Relaxed surfaces of Sn2Te5 (C2/m)

Miller indices refer to the conventional cell with roughly a = 14.5 Å, b = 4.3 Å, c = 9.8 Å, beta = 123.3°. A slab's termination, or an adsorbate's site, needn't be the most stable one. Unless it was free, the lattice is the bulk crystal's, which may come from another functional.

A (31-2) slab (12 Sn and 30 Te atoms), relaxed in r2SCAN+rVV10:
42
Lattice="8.3779 0 0 -0.2134 9.6592 0 0 0 30.7248" pbc="T T F"
Te 3.148 1.93 7.123
Sn 1.355 4.17 7.406
Te 5.524 8.695 7.642
Te 7.328 2.671 7.783
Te 6.187 5.16 8.065
Te 1.557 0.02 8.279
Sn 3.2 7.379 8.572
Te 1.845 4.615 10.345
Sn 0.021 6.916 10.341
Te 5.154 8.806 10.452
Te 4.465 1.859 10.734
Te 5.952 5.514 10.827
Sn 2.059 0.401 11.202
Te 0.182 2.635 11.569
Te 0.733 7.546 13.18
Sn 7.419 0.116 13.434
Te 4.778 8.369 13.785
Te 4.155 1.52 13.917
Te 3.413 4.654 13.862
Sn 1.028 3.199 14.356
Te 7.527 5.529 14.488
Te 8.158 0.633 16.237
Sn 6.278 2.963 16.369
Te 3.152 4.642 16.808
Te 3.894 1.509 16.863
Te 2.315 7.452 16.94
Sn -0.113 6.046 17.291
Te 6.36 8.275 17.545
Te 7.125 3.527 19.156
Sn 5.248 5.761 19.523
Te 1.354 0.648 19.898
Te 2.842 4.303 19.991
Te 1.939 7.016 20.272
Te 5.461 1.547 20.38
Sn 7.072 8.906 20.383
Sn 3.893 8.443 22.153
Te 5.749 6.142 22.446
Te 1.119 1.003 22.66
Te -0.022 3.492 22.942
Te 1.569 7.127 23.083
Sn 5.951 1.993 23.319
Te 4.158 4.233 23.602

A (112) slab (8 Sn and 20 Te atoms), relaxed in r2SCAN+rVV10 with the first 10 atoms held:
28
Lattice="7.5213 0 0 2.8696 12.6046 0 0 0 24.2861" pbc="T T F"
Te 2.372 0.149 10.177
Te 5.077 6.392 10.851
Te 4.912 0.03 11.525
Sn 5.455 2.939 11.742
Te 6.45 8.883 11.977
Te 2.481 7.096 12.309
Sn 0.606 0.436 12.544
Te 1.15 3.345 12.761
Te 3.854 9.588 13.435
Te 3.689 3.226 14.11
Te 4.997 0.513 7.185
Te 6.788 9.467 7.745
Sn 5.643 6.785 7.826
Te 5.83 2.991 8.206
Te 2.175 9.419 9.072
Sn 9.638 12.288 9.19
Te 7.612 5.62 9.478
Te 3.588 3.804 9.715
Sn 4.943 9.912 9.796
Sn 3.988 6.067 14.49
Te 5.343 12.175 14.571
Te 8.84 10.36 14.808
Sn 6.814 3.691 15.096
Te 6.756 6.56 15.214
Te 0.232 0.384 16.08
Te 2.143 6.512 16.541
Sn 3.288 9.195 16.46
Te 1.064 2.861 17.101

A (51-3) slab (10 Sn and 25 Te atoms), relaxed in r2SCAN+rVV10:
35
Lattice="8.3779 0 0 -1.3108 12.8521 0 0 0 24.8024" pbc="T T F"
Te 5.364 9.863 7.13
Sn 1.439 5.309 7.89
Te 0.997 10.449 7.979
Te 3.124 2.973 8.094
Te 6.238 6.506 8.259
Sn 3.21 8.586 8.409
Te 7.352 3.998 8.547
Te 5.572 0.366 9.406
Te 1.417 1.521 9.7
Te 5.075 10.48 9.973
Sn -0.146 8.58 10.142
Sn 1.783 12.024 10.253
Te 1.888 6.475 10.649
Te 5.706 7.3 10.918
Te 4.5 3.875 11.691
Te 0.164 4.739 12.234
Te 5.299 1.007 12.401
Sn 2.123 2.502 12.41
Sn -1.214 12.365 12.393
Te 0.746 10.127 12.568
Te 4.787 10.991 13.111
Te 3.581 7.567 13.884
Te 7.4 8.392 14.154
Sn 7.505 2.842 14.549
Sn 1.055 6.286 14.66
Te 4.212 4.386 14.829
Te 0.804 0.494 15.103
Te 5.027 1.648 15.396
Te 1.935 10.868 16.255
Sn 6.077 6.28 16.394
Te 3.05 8.361 16.543
Te 6.163 11.894 16.709
Te -0.088 4.417 16.824
Sn -0.529 9.558 16.912
Te 3.924 5.003 17.673

A (40-1) slab (8 Sn and 20 Te atoms), relaxed in r2SCAN+rVV10 with the first 12 atoms held:
28
Lattice="4.2881 0 0 2.144 16.3198 0 0 0 28.4784" pbc="T T F"
Sn 2.144 2.749 12.043
Te 4.288 10.328 12.158
Te 4.288 5.589 12.489
Te 4.288 0.85 12.819
Sn 2.144 8.429 12.934
Te 4.288 14.056 14.143
Te 2.144 4.426 14.336
Sn 4.288 10.052 15.545
Te 4.288 1.312 15.659
Te 2.144 12.892 15.99
Te 2.144 8.153 16.32
Sn 4.288 15.732 16.435
Te 2.144 15.788 7.247
Sn 2.144 11.742 8.488
Te 2.144 3.035 8.964
Te 4.288 14.583 9.06
Te 4.288 9.869 9.381
Sn 4.288 1.133 9.518
Te 2.144 6.768 10.657
Te 2.144 13.361 10.839
Te 4.288 5.121 17.639
Te 4.288 11.714 17.821
Sn 4.288 1.028 18.96
Te 2.144 8.613 19.097
Te 2.144 3.899 19.418
Te 4.288 15.447 19.515
Sn 4.288 6.74 19.991
Te 4.288 2.693 21.231

A (100) slab (8 Sn and 20 Te atoms), relaxed in r2SCAN+rVV10 with the first 8 atoms held:
28
Lattice="4.2881 0 0 0 9.6727 0 0 0 34.8882" pbc="T T F"
Te 0 1.408 14.49
Te 2.144 9.328 15.791
Sn 2.144 3.894 15.933
Te 0 5.945 15.898
Te 2.144 2.411 18.99
Sn 0 4.462 18.955
Te 0 8.702 19.097
Te 2.144 6.948 20.398
Sn 0 2.987 7.086
Te 2.144 0.948 7.303
Te 0 7.251 7.337
Te 2.144 5.485 8.653
Te 0 3.71 9.854
Te 2.144 0.339 10.074
Sn 0 7.939 10.055
Te 0 6.543 13.073
Sn 2.144 8.587 13.059
Te 2.144 3.153 13.188
Te 0 5.204 21.7
Te 2.144 1.813 21.816
Sn 0 9.442 21.83
Sn 2.144 0.417 24.833
Te 0 8.017 24.814
Te 2.144 4.647 25.034
Te 0 2.872 26.235
Te 2.144 1.105 27.551
Te 0 7.408 27.585
Sn 2.144 5.37 27.802
